Relaxed surfaces of Gd3SiO5N (Cmc21)

Miller indices refer to the conventional cell with roughly a = 9.1 Å, b = 11.2 Å, c = 5.4 Å. A slab's termination, or an adsorbate's site, needn't be the most stable one. Unless it was free, the lattice is the bulk crystal's, which may come from another functional.

A (110) slab (12 Gd, 4 N, 20 O and 4 Si atoms), relaxed in r2SCAN:
40
Lattice="5.3658 0 0 0 7.2151 0 0 0 28.6686" pbc="T T F"
Gd 2.208 0.821 8.035
N 1.65 2.973 7.961
O 1.481 5.86 8.201
Si 2.118 4.415 8.717
O 3.726 4.625 9.053
O 3.825 0.811 9.405
Gd 5.099 2.757 9.403
O 1.077 0.946 9.874
Gd 5.249 6.241 10.061
O 1.295 4.304 10.232
Gd 2.584 0.913 11.54
O 4.085 2.872 11.515
O 3.804 6.263 11.82
O 1.129 6.455 12.033
Gd 2.404 4.609 12.319
O 1.101 2.506 12.819
Si 4.823 2.721 13.01
O 4.083 1.323 13.556
Gd 5.092 6.376 13.717
N 4.238 3.991 13.964
N 1.555 4.922 14.705
Gd 2.409 2.537 14.951
O 1.399 0.376 15.114
Si 2.14 6.192 15.659
O 3.784 6.407 15.851
Gd 5.086 4.305 16.35
O 3.811 2.458 16.636
O 1.121 2.65 16.848
Gd 5.267 0.785 17.128
O 1.402 6.041 17.154
O 3.978 4.609 18.438
Gd 2.566 2.672 18.608
O 3.76 0.752 18.794
O 1.141 0.887 19.264
Gd 2.415 6.155 19.266
O 1.042 4.288 19.616
Si 4.801 4.498 19.952
O 4.163 3.052 20.468
Gd 4.891 0.877 20.634
N 4.333 5.94 20.708

A (221) slab (24 Gd, 8 N, 40 O and 8 Si atoms), relaxed in r2SCAN with the first 36 atoms held:
80
Lattice="7.2151 0 0 1.6979 12.8196 0 0 0 26.4447" pbc="T T F"
O 1.331 7.127 10.993
Si 6.172 11.171 11.049
Gd 4.598 5.069 11.071
O 7.582 10.265 11.096
O 0.756 0.279 11.165
Gd 6.373 8.079 11.369
N 4.924 10.14 11.548
Gd 6.299 1.77 11.568
Gd 0.916 4.804 11.829
Si 2.741 7.448 11.842
Gd 2.54 10.992 11.817
O 6.391 12.64 11.804
Gd 2.617 1.182 12.115
O 6.228 5.983 12.245
O 4.286 3.048 12.331
O 0.987 2.624 12.481
O 2.929 6.016 12.693
O 2.522 8.729 12.884
O 6.459 8.328 13.56
N 3.989 11.983 13.632
O 8.546 11.619 13.928
O 5.884 1.937 14.031
Si 4.474 2.843 13.984
Gd 4.598 9.561 14.006
O 0.756 4.77 14.1
Gd 6.373 12.571 14.305
N 3.227 1.812 14.484
Gd 6.299 6.262 14.503
O 4.693 4.312 14.739
Gd 0.842 2.664 14.752
Gd 8.131 9.296 14.764
Si 2.741 11.94 14.777
Gd 2.617 5.674 15.05
O 6.228 10.475 15.18
O 4.286 7.54 15.266
O 0.987 7.116 15.416
O 8.155 12.101 7.675
N 4.223 2.797 7.872
O 1.3 2.655 8.105
O 7.682 5.978 8.061
O 2.528 8.592 8.184
Gd 4.666 0.579 8.282
Gd 6.316 3.641 8.354
Si 6.313 6.718 8.397
N 4.987 5.803 8.603
Gd 8.13 10.157 8.643
O 6.41 8.309 8.719
Si 2.799 2.901 8.79
Gd 2.63 6.524 8.839
Gd 0.873 0.409 8.928
O 6.252 1.478 9.326
Gd 4.297 9.463 9.3
O 5.959 11.329 9.374
O 2.751 10.984 9.515
O 2.899 1.438 9.693
O 2.64 4.245 9.816
O 6.443 3.869 10.518
N 3.968 7.513 10.665
O 2.905 10.472 15.549
O 0.824 0.37 15.809
O 4.824 0.047 16.44
N 2.28 3.694 16.485
O 6.793 3.285 16.643
Si 4.448 7.405 16.936
O 5.861 6.487 16.958
Gd 2.914 1.216 17.125
O 8.086 9.21 17.158
Gd 4.615 4.286 17.277
N 3.182 6.365 17.353
Gd 6.336 10.817 17.46
Si 0.965 3.615 17.593
O 4.6 8.896 17.606
Gd 6.408 1.058 17.717
Gd 0.94 6.939 17.656
Gd 2.751 10.495 17.828
O 4.405 11.884 17.974
O 4.578 2.29 18.127
O 1.114 2.145 18.357
O 8.213 11.753 18.385
O 7.809 4.904 18.477

A (131) slab (24 Gd, 8 N, 40 O and 8 Si atoms), relaxed in r2SCAN with the first 31 atoms held:
80
Lattice="8.9916 0 0 -1.225 10.3395 0 0 0 27.601" pbc="T T F"
O 1.442 7.249 11.743
O 1.897 2.061 11.936
O 5.838 6.689 11.959
Gd 8.092 6.421 12.121
Si 3.465 1.512 12.158
O 7.45 0.221 12.269
Gd 5.067 4.67 12.406
O 2.725 5.171 12.589
Gd 0.677 0.029 12.743
O 1.954 10.322 12.782
Gd 5.372 8.613 13.084
Gd 0.752 3.744 13.21
Si 2.031 6.584 13.165
O 7.624 8.293 13.192
O 4.271 2.46 13.267
Gd 6.718 1.994 13.495
N 7.317 4.447 13.53
O 3.187 7.574 13.845
O -0.126 1.781 13.956
N 0.677 6.118 14.071
O 5.869 0.074 14.663
O 5.099 5.225 14.856
O 0.048 9.853 14.879
Gd 2.303 9.585 15.041
Si 6.668 4.676 15.078
O 1.66 3.385 15.189
Gd -0.723 7.834 15.326
O 5.927 8.335 15.509
O 6.381 3.147 15.702
Gd 3.879 3.193 15.663
Gd 0.807 1.437 16.004
N 0.503 9.563 8.591
O 6.957 4.014 8.901
O 2.597 3.496 8.986
O 6.564 9.341 9.113
Gd 4.87 3.26 9.34
O 3.067 7.273 9.332
Si -0.875 8.897 9.434
Gd 1.692 1.582 9.554
O 8.52 2.026 9.84
Gd 5.305 7.271 9.841
O 7.905 7.354 9.929
Gd 2.199 5.415 10.094
Si 7.736 3.448 10.217
Gd 6.636 0.58 10.342
O 4.415 5.108 10.292
N 4.06 1.244 10.535
Gd 2.202 9.007 10.455
O -0.188 9.773 10.693
O -0.084 4.45 10.907
O 4.432 8.945 11.006
N 6.411 2.923 11.22
O 3.099 1.126 16.122
Gd 3.926 6.885 16.131
Si 5.259 9.773 16.095
O 7.422 5.628 16.23
Gd 0.902 5.163 16.429
N 1.571 7.577 16.421
O 7.612 0.391 16.845
O 3.098 4.899 16.896
N 3.93 9.345 17.071
O 0.176 3.233 17.549
O -0.663 8.464 17.685
O 4.569 2.644 17.876
Si 0.864 7.805 17.957
Gd 6.885 2.77 18.112
Gd 3.584 0.696 18.217
O 1.376 1.012 18.281
O 4.609 6.609 18.253
O 0.389 6.318 18.515
Gd 6.99 6.497 18.59
Gd 3.89 4.458 18.907
Si 0.748 2.467 18.956
O 1.735 8.735 19.004
Gd 7.275 10.105 18.977
O 6.17 4.556 19.144
Gd 4.064 8.455 19.205
O 2.072 3.219 19.508
N 8.325 1.89 19.653
O 6.209 8.299 19.694

A (201) slab (18 Gd, 6 N, 30 O and 6 Si atoms), relaxed in r2SCAN with the first 23 atoms held:
60
Lattice="8.9916 0 0 1.8397 8.8014 0 0 0 25.3837" pbc="T T F"
O 3.218 5.786 10.833
N 4.877 3.196 11.12
Gd 7.127 4.336 11.234
Si 5.526 1.677 11.497
O 7.772 6.505 11.485
O 9.469 4.202 11.751
Gd 10.024 6.643 11.793
O 1.966 8.715 11.939
O 7.095 1.95 12.023
Gd 2.274 0.392 12.106
O 4.721 0.665 12.548
N 2.525 2.819 12.836
Gd 4.102 4.788 12.95
Si 1.172 3.765 13.213
O 6.356 4.976 13.201
O 4.45 7.108 13.466
Gd 6.952 7.152 13.509
O 1.76 5.244 13.738
O 9.171 7.642 13.654
Gd 8.24 0.844 13.821
O 9.007 3.184 14.263
N 1.675 0.594 14.551
Gd 3.925 1.734 14.665
N 8.2 6.037 7.793
Gd 10.421 6.974 7.933
O 0.138 0.331 7.967
O 3.419 2.415 8.434
Si 8.673 4.597 8.392
O 3.599 6.813 8.354
Gd 2.239 0.507 8.452
O 1.248 4.546 8.712
Gd 5.364 3.178 8.867
O 7.828 3.333 8.969
N 5.712 5.395 9.561
Gd 7.237 7.32 9.563
Si 4.357 6.37 9.757
O 9.559 7.615 9.765
O 5.806 0.955 9.976
Gd 8.273 0.951 10.099
O 1.484 1.476 10.196
O 4.948 7.911 10.178
Gd 2.433 3.452 10.415
O 4.531 3.915 14.902
Si 4.104 7.871 14.91
O 6.229 1.606 15.112
O 5.696 8.167 15.374
Gd 6.749 4.075 15.547
O 7.705 6.227 15.548
Gd 10.008 6.636 15.611
O 3.383 6.782 15.875
N 8.368 0.211 16.054
Gd 0.848 2.247 16.329
Si 6.998 1.063 16.548
O 3.026 2.372 16.598
O 1.331 4.677 16.682
Gd 3.53 4.53 16.788
O 7.578 2.552 17.051
Gd 6.569 7.202 17.116
O 5.68 5.185 17.201
O 5.961 0.203 17.454
